Relaxed structures: amorphous SiO2/HfO2 with an oxide layer of 75% Bi and 25% Sn

Each slab has the added oxide between SiO2 below and HfO2 above. Learned potentials melted, quenched and relaxed it. DFT then relaxed only its middle, for up to 12 steps.

A slab (Bi6Hf24O109Si24Sn2), relaxed in r2SCAN:
165
Lattice="10.5 0 0 0 10.5 0 0 0 29" pbc="T T F"
O 5.556 5.339 5.005
O 2.915 6.08 5.032
O 3.831 10.454 5.045
O 4.749 7.971 5.126
O 6.627 9.704 5.149
O 1.243 9.675 5.279
Si 4.431 6.442 5.511
O 9.223 9.119 5.547
O 7.293 3.114 5.557
Si 5.069 9.499 5.584
O 1.045 4.351 5.666
O 0.517 7.113 5.664
Si 2.395 0.167 5.843
O 1.891 1.73 5.898
Si 1.555 5.878 5.921
O 9.864 2.401 5.969
Si 6.113 4.17 6.004
Si 0.204 8.68 6.056
Si 7.862 9.688 6.225
Si 0.844 2.901 6.402
Si 8.362 2.306 6.535
O 4.822 3.277 6.476
O 8.015 0.734 6.714
O 4.457 6.346 7.125
O 5.171 9.845 7.183
O 6.718 4.893 7.342
O 2.683 10.059 7.33
O 7.599 8.615 7.44
O 1.917 5.953 7.503
O 0.293 8.938 7.663
O 8.348 3.036 8.006
O 0.941 3.118 8.016
Si 4.509 2.993 8.056
Si 3.371 5.82 8.188
Si 4.021 10.445 8.165
O 3.85 1.557 8.255
Si 7.117 3.914 8.586
O 3.652 4.265 8.605
O 5.875 2.915 8.891
Si 7.54 9.119 9.046
Si 10.371 8.456 9.168
O 3.327 6.84 9.43
O 9.789 6.999 9.538
O 3.796 9.515 9.483
O 9.099 9.469 9.501
O 6.661 10.478 9.485
Si 1.269 2.943 9.619
O 7.404 4.699 9.937
O 6.912 7.902 9.868
O 1.296 8.623 10.021
Si 2.912 8.276 10.093
O 0.421 1.665 10.179
O 2.75 2.516 10.276
O 0.874 4.257 10.514
Si 6.39 0.668 10.955
Bi 8.174 6.624 10.967
O 4.733 0.849 11.14
O 6.985 2.132 11.225
Bi 5.864 3.88 11.437
Si 3.428 1.745 11.541
O 3.262 8.052 11.649
Si 0.511 1.397 11.774
O 7.231 10.22 12.02
O 10.001 0.236 12.115
Si 0.563 4.356 12.141
O 2.111 0.898 12.219
O 9.147 8.371 12.318
O 10.063 5.613 12.408
O 0.165 2.791 12.542
O 3.951 2.798 12.642
Si 8.695 9.911 12.62
O 7.095 4.484 12.913
O 6.223 7.182 13.138
Bi 0.515 7.553 13.052
O 1.74 4.729 13.173
Hf 4.313 7.687 13.297
O 4.184 5.655 13.582
O 4.647 9.733 13.593
O 8.694 10.216 14.213
Sn 3.248 4.021 14.265
Hf 6.265 5.47 14.409
O 2.524 8.445 14.358
Hf 2.859 10.432 14.424
O 0.803 0.204 15.006
O 2.745 2.123 14.965
O 10.139 8.3 14.985
O 5.081 3.799 15.121
Bi 6.078 9.694 15.348
Si 9.896 9.91 15.328
O 5.308 7.079 15.531
O 6.77 1.173 15.626
O 7.632 5.181 15.79
O 4.169 0.225 15.859
Bi 0.806 2.582 15.934
O 2.241 4.433 16.16
Hf 5.034 2.108 16.313
Bi 0.848 6.995 16.615
O 9.242 0.003 16.695
Si 5.413 7.173 17.129
O 6.657 3.063 17.341
O 5.266 8.752 17.47
Hf 7.792 1.282 17.625
O 0.471 8.773 17.6
O 9.221 2.9 17.715
Hf 7.992 4.679 17.66
O 9.793 5.849 17.687
O 1.329 2.112 17.826
O 4.383 6.074 17.809
O 5.737 0.832 17.895
O 4.107 2.917 17.886
O 6.765 6.627 17.916
Hf 2.969 4.552 18.171
O 1.868 6.412 18.428
O 7.688 9.708 18.696
Sn 9.66 9.421 18.915
Hf 0.089 2.636 19.333
Hf 5.703 9.752 19.338
Hf 5.662 2.562 19.408
O 6.884 4.485 19.403
O 7.402 1.697 19.534
O 1.501 4.163 19.452
Hf 0.262 5.938 19.54
Hf 5.609 5.987 19.588
O 9.958 0.725 19.728
O 4.297 4.461 19.92
O 9.713 7.721 19.945
O 4.923 7.92 19.942
O 4.602 0.831 20.035
O 9.56 4.351 19.951
O 0.43 2.598 21.614
O 5.681 2.598 21.612
O 0.432 6.098 21.616
O 5.682 6.1 21.614
O 0.435 9.593 21.619
O 5.682 9.596 21.614
O 3.154 2.606 21.808
O 8.403 2.597 21.806
O 3.152 6.109 21.81
O 8.404 6.101 21.81
O 3.154 9.604 21.809
O 8.406 9.598 21.809
Hf 9.52 0.849 22.096
Hf 4.269 0.854 22.095
Hf 9.519 4.349 22.096
Hf 4.269 4.357 22.096
Hf 9.523 7.85 22.101
Hf 4.271 7.855 22.098
Hf 1.683 2.604 23.198
Hf 6.931 2.597 23.196
Hf 1.683 6.105 23.202
Hf 6.934 6.099 23.199
Hf 1.686 9.602 23.203
Hf 6.935 9.598 23.199
O 8.079 0.848 23.621
O 0.388 0.854 23.571
O 2.83 0.856 23.62
O 5.636 0.852 23.57
O 8.079 4.347 23.619
O 0.388 4.355 23.572
O 2.83 4.356 23.622
O 5.638 4.353 23.57
O 0.392 7.849 23.577
O 2.835 7.857 23.629
O 5.642 7.85 23.572
O 8.084 7.85 23.627

A slab (Bi6Hf24O109Si24Sn2), relaxed in r2SCAN:
165
Lattice="10.5 0 0 0 10.5 0 0 0 29" pbc="T T F"
O 7.792 6.409 5.085
O 9.318 0.576 5.199
O 6.5 4.325 5.238
O 5.131 6.697 5.193
O 0.735 9.336 5.223
O 4.4 3.028 5.275
O 9.634 3.344 5.369
O 7.236 1.981 5.524
O 1.735 3.892 5.46
O 2.828 7.731 5.482
O 10.344 5.91 5.576
Si 6.416 5.857 5.66
Si 5.953 2.95 5.84
O 9.013 8.357 5.838
Si 8.843 1.992 5.859
Si 9.833 9.723 5.935
Si 0.259 4.372 5.979
Si 9.035 6.769 6.04
Si 2.049 9.017 6.08
Si 3.193 3.701 6.188
O 2.794 10.474 6.187
Si 3.943 6.858 6.295
O 3.531 5.275 6.669
O 3.059 2.506 7.31
O 6.294 5.914 7.289
O 9.304 1.963 7.428
O 5.747 2.725 7.429
Si 2.815 0.906 7.54
O 4.352 7.884 7.532
O 9.842 10.011 7.535
O 0.318 4.396 7.607
O 8.743 6.346 7.613
O 1.593 8.544 7.562
O 1.346 0.961 8.231
Si 10.226 0.905 8.262
O 3.918 0.04 8.425
Si 7.461 5.685 8.391
O 7.516 4.09 8.708
O 1.593 6.325 8.816
Si 4.205 8.94 8.784
Si 6.342 2.922 8.897
Si 1.054 4.822 9.015
Si 1.588 7.903 9.024
O 7.032 1.555 9.416
O 2.385 4.003 9.585
O 7.211 6.769 9.588
O 2.989 8.377 9.702
O 5.524 8.831 9.668
O 9.63 0.946 9.773
O 5.008 3.281 9.75
O 0.416 8.477 9.981
O 7.9 9.533 10.029
Si 8.094 0.63 10.233
O 10.43 4.789 10.158
Si 6.907 8.244 10.24
Si 3.597 3.48 10.541
O 3.097 2.121 11.302
O 3.994 4.559 11.721
O 7.908 1.123 11.79
O 6.871 7.958 11.827
Sn 0.941 8.807 11.829
O 2.527 10.041 11.919
O 8.873 6.301 12.083
Bi 0.033 5.135 12.207
O 1.483 6.922 12.226
O 5.506 0.25 12.4
Si 2.38 1.157 12.403
O 5.936 2.904 12.378
O 0.821 1.491 12.532
O 6.4 5.453 12.624
Si 6.545 1.436 12.69
Si 7.435 6.709 12.704
Si 5.256 4.327 12.773
O 4.285 7.682 12.857
O 10.057 9.386 13.028
Hf 4.238 9.602 13.419
O 3.172 0.968 13.83
Sn 2.903 6.709 13.826
Bi 9.8 0.783 13.871
O 7.109 1.514 14.21
O 4.563 4.37 14.235
O 7.684 7.2 14.219
O 1.358 5.538 14.309
O 2.527 8.638 14.587
O 1.061 2.962 14.91
O 5.393 9.549 15.046
Si 0.955 4.469 15.499
O 3.889 6.608 15.67
O 0.259 0.186 15.788
Bi 6.819 7.916 15.908
O 8.056 9.872 15.921
O 9.945 4.751 15.986
Bi 6.443 0.83 16.08
Bi 2.081 1.5 16.102
Hf 4.665 4.658 16.265
O 6.584 5.04 16.363
O 2.24 4.751 16.513
Hf 2.894 8.303 16.539
O 4.423 2.73 16.995
O 3.489 10.066 17.124
Hf 9.718 9.607 17.283
O 1.077 8.207 17.415
O 7.866 2.436 17.493
Bi 8.378 4.599 17.492
O 8.602 7.804 17.471
O 1.217 2.761 17.814
O 4.362 7.89 17.984
O 4.323 4.863 18.361
Hf 1.989 4.665 18.504
O 0.339 0.114 18.557
O 8.172 10.204 18.674
O 0.332 5.687 18.779
O 5.664 0.847 18.88
Hf 4.198 9.867 19.028
Hf 4.506 2.572 19.059
O 6.731 6.357 19.064
O 3.061 1.016 19.306
Hf 7.773 1.652 19.332
Hf 7.806 8.041 19.321
Hf 1.011 1.665 19.442
Hf 4.757 6.616 19.434
Hf 1.032 7.474 19.377
O 2.68 6.268 19.556
O 9.613 2.58 19.777
O 6.29 3.147 19.85
O 2.647 3.365 19.908
O 9.74 8.331 19.891
O 5.924 8.696 19.878
O 2.663 8.796 19.905
O 0.931 2.023 21.52
O 4.429 2.024 21.52
O 7.93 2.025 21.521
O 0.931 7.275 21.512
O 4.432 7.276 21.511
O 7.933 7.276 21.513
O 0.932 4.55 21.71
O 4.428 4.55 21.707
O 7.93 4.552 21.709
O 0.931 9.802 21.709
O 4.436 9.803 21.708
O 7.934 9.805 21.706
Hf 2.68 3.433 22.002
Hf 6.179 3.436 21.999
Hf 9.68 3.435 22.001
Hf 2.684 8.687 21.992
Hf 6.184 8.687 21.993
Hf 9.682 8.687 21.995
Hf 0.932 0.77 23.103
Hf 4.434 0.771 23.102
Hf 7.933 0.771 23.103
Hf 0.933 6.023 23.097
Hf 4.431 6.023 23.095
Hf 7.931 6.024 23.097
O 2.679 2.063 23.478
O 6.177 2.068 23.475
O 9.683 2.066 23.475
O 2.682 4.873 23.526
O 6.179 4.878 23.521
O 9.68 4.876 23.524
O 2.68 7.316 23.465
O 6.182 7.319 23.467
O 9.684 7.317 23.469
O 2.684 10.121 23.522
O 6.186 10.124 23.524
O 9.68 10.122 23.527

A slab (Bi6Hf24O109Si24Sn2), relaxed in r2SCAN:
165
Lattice="10.5 0 0 0 10.5 0 0 0 30" pbc="T T F"
O 3.676 7.601 5.429
O 5.307 5.463 5.644
O 3.082 10.198 5.563
O 2.122 2.226 5.725
O 2.661 4.949 5.719
O 0.123 4.007 5.921
O 5.762 9.239 5.936
Si 3.829 6.07 6.026
Si 4.127 9.036 6.108
O 0.396 0.261 6.154
O 7.866 4.524 6.178
O 7.292 7.121 6.169
O 8.358 9.813 6.233
Si 1.979 0.696 6.301
O 8.884 2.026 6.279
Si 1.704 3.715 6.282
Si 6.698 5.622 6.525
Si 9.169 3.607 6.603
Si 7.172 8.71 6.602
Si 9.377 0.523 6.731
O 3.804 6.419 7.609
O 4.008 9.13 7.725
O 2.336 0.606 7.896
O 1.901 3.538 7.885
O 6.119 5.39 8.077
O 9.402 3.874 8.188
O 7.287 8.563 8.236
O 9.405 0.626 8.358
O 8.967 6.445 8.472
Si 3.455 10.267 8.72
Si 4.685 5.792 8.8
Si 9.754 5.168 9.093
O 0.86 5.498 9.145
Si 8.414 7.812 9.146
O 4.608 0.813 9.243
Si 2.03 4.291 9.291
O 3.597 4.716 9.433
O 9.732 8.81 9.368
Si 9.819 10.404 9.74
O 2.815 9.448 9.97
O 5.035 6.706 10.078
O 0.651 0.692 10.269
O 1.682 3.201 10.456
O 9.18 4.992 10.571
O 7.844 7.574 10.628
Si 5.087 0.921 10.774
O 6.282 10.355 10.883
O 8.823 0.122 10.993
Si 0.829 2.024 11.214
O 5.577 2.388 11.254
O 9.84 2.622 11.488
Si 3.106 9.431 11.562
Si 4.77 6.785 11.684
O 3.901 0.374 11.774
Si 9.221 4.053 11.867
Si 7.523 10.486 11.903
O 4.053 8.206 11.96
Si 7.602 7.608 12.213
O 7.683 3.827 12.308
O 4.009 5.534 12.319
O 6.186 6.885 12.482
O 1.843 9.381 12.534
Si 6.531 2.727 12.562
O 1.377 1.612 12.671
O 7.29 1.292 12.843
O 7.552 9.134 12.781
O 10.137 4.756 12.998
O 8.656 6.834 13.112
O 0.721 7.227 13.489
O 5.593 3.308 13.729
Si 10.001 6.199 13.749
Si 1.108 8.774 13.874
Bi 3.048 1.632 14.045
O 2.549 3.616 14.089
Sn 4.152 4.676 14.116
O 10.257 9.649 14.138
Bi 10.105 1.243 14.636
O 2.055 8.845 15.171
O 9.788 5.963 15.314
O 4.229 6.194 15.316
O 1.583 1.007 15.46
Bi 6.014 7.69 15.475
O 6.987 1.595 15.616
O 4.82 9.371 15.731
O 0.286 3.275 16.153
O 4.529 3.778 16.244
O 7.465 9.151 16.378
Hf 6.135 0.188 16.724
O 9.737 0.631 16.719
O 4.189 0.992 16.694
Bi 6.676 3.384 16.682
Hf 2.747 9.957 16.718
Hf 0.114 5.143 16.926
Bi 9.663 8.796 16.85
O 1.921 5.862 16.985
Hf 3.874 5.502 17.34
O 5.435 6.99 17.388
Hf 0.433 1.949 17.664
O 9.424 6.512 17.94
O 1.117 9.364 17.962
O 2.228 1.281 18.078
O 6.175 1.853 18.087
O 3.462 8.753 18.145
Hf 3.998 2.353 18.303
O 9.742 3.756 18.373
O 5.362 4.242 18.507
O 2.684 3.989 18.578
O 5.984 9.876 18.707
O 8.98 9.038 18.868
Sn 5.115 8.1 19.129
O 4.013 6.309 19.42
O 10.261 1.503 19.565
Hf 2.033 8.699 19.708
O 6.643 6.918 19.846
O 1.393 6.866 19.874
Bi 8.876 7.103 19.878
O 4.407 1.555 20.028
Hf 9.272 3.207 20.196
Hf 6.099 0.622 20.325
Hf 2.281 5.102 20.267
Hf 5.727 5.116 20.262
Hf 9.256 10.432 20.344
O 7.869 1.578 20.356
O 7.559 4.256 20.671
O 3.97 8.954 20.654
O 0.534 4.087 20.786
O 0.462 9.407 20.796
O 4.027 4.242 20.901
O 7.492 9.518 20.877
O 2.28 0.177 22.443
O 5.78 0.179 22.437
O 9.271 0.179 22.439
O 2.282 5.428 22.447
O 5.784 5.431 22.449
O 9.273 5.429 22.451
O 2.284 2.899 22.636
O 5.781 2.902 22.641
O 9.279 2.903 22.639
O 2.283 8.149 22.639
O 5.786 8.149 22.642
O 9.282 8.149 22.639
Hf 0.532 4.016 22.928
Hf 4.033 4.016 22.93
Hf 7.53 4.019 22.933
Hf 0.532 9.264 22.924
Hf 4.035 9.263 22.923
Hf 7.532 9.265 22.923
Hf 2.282 1.427 24.026
Hf 5.781 1.425 24.026
Hf 9.278 1.428 24.025
Hf 2.283 6.679 24.031
Hf 5.784 6.678 24.035
Hf 9.281 6.679 24.035
O 0.525 0.132 24.395
O 4.034 0.129 24.396
O 7.527 0.132 24.397
O 0.533 2.572 24.448
O 0.533 5.382 24.402
O 4.033 5.381 24.405
O 7.529 5.382 24.413
O 4.029 2.571 24.455
O 7.53 2.574 24.455
O 0.533 7.825 24.453
O 4.033 7.824 24.453
O 7.535 7.827 24.457

A slab (Bi6Hf24O109Si24Sn2), relaxed in r2SCAN:
165
Lattice="10.5 0 0 0 10.5 0 0 0 30" pbc="T T F"
O 2.317 4.683 5.376
O 10.159 4.002 5.538
O 4.77 3.497 5.569
O 4.715 6.122 5.646
O 7.372 3.883 5.928
Si 3.841 4.795 5.968
O 1.594 2.268 6.15
Si 1.159 3.825 6.164
O 6.919 7.622 6.18
O 6.469 1.469 6.402
O 2.811 0.039 6.522
Si 6.066 3.047 6.452
Si 8.874 3.632 6.49
O 8.157 9.908 6.523
Si 5.41 7.195 6.656
O 4.389 8.449 6.724
O 8.982 2.022 6.783
O 9.612 7.793 6.937
Si 7.846 0.887 7.079
Si 8.081 8.376 7.064
Si 2.26 1.358 7.298
Si 3.17 9.232 7.415
O 3.602 4.779 7.567
O 1.856 8.238 7.582
O 1.033 4.197 7.751
O 8.996 4.578 7.812
O 5.712 3.369 8.024
O 3.384 2.216 8.111
Si 0.318 7.854 8.057
O 5.585 6.609 8.171
O 1.217 0.791 8.401
Si 4.162 3.597 8.51
O 7.567 8.204 8.623
O 7.768 0.681 8.664
Si 10.361 4.846 8.665
O 0.245 6.421 8.831
O 3.718 9.927 8.792
O 10.392 9.069 9.034
Si 6.601 7.034 9.358
O 7.355 3.065 9.583
Si 0.716 10.349 9.739
Si 7.909 1.596 9.949
O 9.502 1.989 9.961
O 3.948 4.082 10.01
O 7.314 5.654 9.998
O 0.059 4.336 10.183
Si 3.709 0.037 10.336
O 5.885 7.657 10.613
O 2.127 10.205 10.573
O 4.13 1.629 10.691
Si 7.197 4.198 10.675
Si 9.934 3.118 11.015
O 10.332 0.016 11.167
O 7.26 1.017 11.268
Si 4.365 3.149 11.265
O 4.586 9.783 11.452
O 5.905 3.728 11.578
O 8.543 3.864 11.661
Bi 6.649 9.35 11.684
O 0.403 2.411 12.076
Si 0.245 0.809 12.59
O 3.493 3.49 12.563
O 1.564 0.122 13.221
O 1.394 4.948 13.21
Bi 2.117 8.579 13.221
Bi 9.928 5.448 13.516
Si 2.929 4.659 13.576
O 3.845 5.995 13.71
O 9.679 0.95 13.808
Bi 7.304 2.708 13.827
O 6.198 9.235 13.811
O 0.307 7.731 13.962
O 9.219 3.612 14.419
O 6.007 4.096 14.542
O 8.566 8.417 14.774
O 6.497 6.793 14.898
Si 6.949 8.319 14.958
O 3.18 4.162 15.114
O 3.026 8.867 15.092
Hf 4.993 5.569 15.398
Bi 4.616 10.315 15.448
Si 9.963 7.838 15.474
Hf 10.022 1.875 15.638
O 10.106 6.083 15.583
O 1.421 2.13 15.843
O 7.583 2.146 15.918
O 0.631 8.668 16.279
O 6.268 9.02 16.29
Sn 2.993 3.02 16.723
O 9.588 0.351 16.751
O 4.261 7.098 16.827
O 7.377 4.911 16.882
O 4.451 1.676 17.029
Si 7.74 3.321 17.013
O 9.113 7.682 17.088
O 9.383 3.446 17.23
O 4.598 4.407 17.174
Hf 2.457 8.255 17.175
Sn 9.245 5.659 17.365
O 3.986 9.692 17.36
Hf 9.972 9.47 18.067
O 1.511 6.754 18.203
Hf 5.324 8.287 18.169
O 6.922 2.889 18.397
O 2.035 3.29 18.385
O 1.435 9.701 18.456
O 6.466 10.014 18.707
Hf 5.346 1.249 18.822
O 6.328 6.603 18.819
Hf 5.404 4.698 18.968
O 9.093 5.472 19.297
O 3.587 8.119 19.271
O 9.302 0.361 19.459
O 8.882 8.325 19.621
O 4.579 2.932 19.686
O 4.111 0.323 19.945
O 3.808 5.289 19.921
Hf 2.26 6.613 20.034
Bi 8.349 3.006 20.218
Hf 2.61 3.266 20.231
Hf 2.361 10.076 20.228
Hf 7.793 6.725 20.257
Hf 7.761 9.983 20.28
O 6.848 1.39 20.643
O 6.869 4.718 20.638
O 1.628 1.423 20.707
O 1.394 4.829 20.756
O 1.42 8.319 20.817
O 6.6 8.315 20.827
O 2.647 3.087 22.401
O 7.898 3.084 22.404
O 2.643 6.594 22.399
O 7.895 6.583 22.403
O 2.65 10.085 22.396
O 7.901 10.078 22.404
O 0.122 3.087 22.593
O 5.375 3.085 22.598
O 0.119 6.588 22.592
O 5.37 6.585 22.595
O 0.124 10.086 22.591
O 5.375 10.085 22.597
Hf 1.24 1.336 22.882
Hf 6.49 1.334 22.89
Hf 1.236 4.839 22.883
Hf 6.487 4.837 22.889
Hf 1.239 8.337 22.881
Hf 6.488 8.335 22.888
Hf 3.903 3.084 23.985
Hf 9.155 3.084 23.985
Hf 3.9 6.586 23.983
Hf 9.153 6.585 23.985
Hf 3.903 10.084 23.982
Hf 9.158 10.082 23.984
O 2.611 1.337 24.354
O 5.051 1.334 24.411
O 7.864 1.337 24.36
O 10.304 1.334 24.405
O 2.607 4.841 24.354
O 5.048 4.836 24.411
O 7.861 4.837 24.358
O 10.301 4.836 24.408
O 2.61 8.341 24.354
O 5.051 8.333 24.41
O 7.861 8.334 24.361
O 10.303 8.335 24.408

A slab (Bi6Hf24O109Si24Sn2), relaxed in r2SCAN:
165
Lattice="10.5 0 0 0 10.5 0 0 0 30" pbc="T T F"
O 1.498 8.148 5.375
O 4.139 8.991 5.505
O 9.318 9.075 5.477
O 6.758 9.815 5.744
O 3.448 6.298 5.795
Si 2.994 7.885 5.978
Si 0.307 8.926 6.166
O 0.81 10.486 6.269
Si 5.265 9.789 6.431
Si 8.231 9.89 6.403
O 5.073 0.924 6.605
O 8.931 0.849 6.795
O 4.364 3.748 6.836
O 0.397 2.699 7.047
Si 3.603 5.219 7.056
Si 0.012 1.104 7.158
Si 4.455 2.186 7.442
O 2.082 4.79 7.486
O 2.952 1.601 7.641
O 2.825 8.132 7.586
O 10.45 8.149 7.584
O 5.263 8.869 7.808
O 8.076 9.159 7.836
Si 1.056 3.74 8.156
O 4.382 6.175 8.163
O 8.307 6.559 8.255
Si 4.171 7.804 8.444
Si 9.045 8.014 8.414
O 0.596 0.721 8.656
O 5.297 2.321 8.841
Si 2.056 1.378 8.974
O 6.665 4.502 8.956
O 10.365 4.466 8.962
O 1.791 2.932 9.384
Si 7.562 5.75 9.508
Si 5.934 3.364 9.899
O 9.445 8.082 9.959
O 4.009 8.224 9.979
O 2.871 0.588 10.071
Si 9.847 4.08 10.448
O 9.644 2.471 10.534
O 6.725 6.752 10.508
O 8.564 5.042 10.586
O 4.718 4.072 10.739
O 6.844 2.626 10.995
O 9.428 10.425 11.058
Si 9.319 8.86 11.342
Si 10.004 1.318 11.613
Si 3.853 8.475 11.557
Si 2.695 0.813 11.675
O 0.184 4.412 11.768
O 1.096 1.075 11.886
Si 6.75 7.382 12.035
O 2.63 7.514 12.015
O 7.897 8.56 12.028
O 3.502 2.12 12.131
Si 3.938 3.676 12.086
O 2.681 4.657 12.186
O 3.394 9.927 12.153
O 5.263 8.089 12.264
O 0.04 8.352 12.291
Si 1.263 4.643 12.928
O 9.238 1.649 13.014
Si 1.344 7.662 12.96
Bi 7.299 2.926 13.058
O 7.011 6.491 13.334
O 4.844 3.974 13.414
O 0.933 6.168 13.434
O 6.182 1.293 13.652
O 1.155 3.61 14.127
O 1.668 8.537 14.264
O 2.125 0.67 14.394
Bi 9.569 0.096 14.749
Bi 9.123 6.485 14.764
Si 4.457 4.071 15.044
O 8.734 4.495 15.069
O 4.007 9.422 15.14
Si 2.419 9.734 15.092
Bi 5.236 7.606 15.154
O 3.373 5.237 15.374
O 6.749 9.094 15.419
Sn 1.734 2.309 15.49
O 3.777 2.64 15.454
Bi 5.792 0.676 15.581
O 7.978 1.039 15.705
O 5.881 4.426 15.695
O 10.42 1.536 15.978
O 0.449 6.536 16.21
O 7.865 6.573 16.535
O 1.61 9.817 16.488
O 9.369 8.981 16.625
Hf 7.614 4.487 16.762
Hf 2.209 5.467 17.05
O 1.673 3.408 17.178
Sn 0.665 8.241 17.242
O 5.476 7.806 17.31
O 6.747 2.644 17.44
O 2.61 7.477 17.36
Hf 7.491 8.438 17.363
Hf 8.61 1.526 17.605
O 9.175 3.432 17.726
O 7.338 10.352 18.109
O 3.703 5.213 18.366
O 0.827 5.508 18.643
O 10.149 0.918 18.727
O 7.089 5.009 18.719
Hf 4.01 8.01 18.747
O 3.895 9.934 18.714
Bi 0.594 3.191 19.057
O 0.422 8.412 19.235
Hf 6.342 3.105 19.369
O 7.605 8.084 19.376
O 4.649 2.272 19.684
O 7.703 1.752 19.789
O 1.887 1.472 19.904
O 5.264 6.991 20.038
O 2.678 7.11 20.12
Hf 7.4 10.243 20.149
Hf 0.532 10.364 20.201
Hf 3.72 0.615 20.28
Hf 3.866 5.445 20.323
Hf 7.246 6.259 20.279
Hf 0.704 6.439 20.342
O 9.218 5.789 20.532
O 5.771 4.564 20.829
O 2.014 4.695 20.845
O 5.583 9.994 20.834
O 2.263 9.704 20.916
O 9.2 9.834 20.899
O 0.414 0.607 22.477
O 3.899 0.6 22.471
O 7.419 0.602 22.476
O 0.416 5.856 22.471
O 3.916 5.852 22.474
O 7.397 5.855 22.476
O 0.409 3.333 22.674
O 3.908 3.323 22.658
O 7.404 3.329 22.664
O 0.414 8.579 22.663
O 3.912 8.575 22.666
O 7.416 8.579 22.673
Hf 2.162 4.447 22.955
Hf 5.654 4.449 22.959
Hf 9.157 4.444 22.956
Hf 2.163 9.697 22.957
Hf 5.662 9.69 22.955
Hf 9.166 9.698 22.963
Hf 0.41 1.861 24.06
Hf 3.906 1.86 24.052
Hf 7.407 1.863 24.054
Hf 0.414 7.113 24.054
Hf 3.911 7.109 24.058
Hf 7.41 7.108 24.06
O 2.158 0.569 24.432
O 5.657 0.569 24.419
O 9.164 0.57 24.434
O 2.164 5.819 24.426
O 5.656 5.817 24.437
O 9.159 5.819 24.423
O 2.164 3.011 24.483
O 5.654 3.009 24.483
O 9.152 3.01 24.482
O 2.161 8.261 24.484
O 5.661 8.259 24.485
O 9.166 8.259 24.486
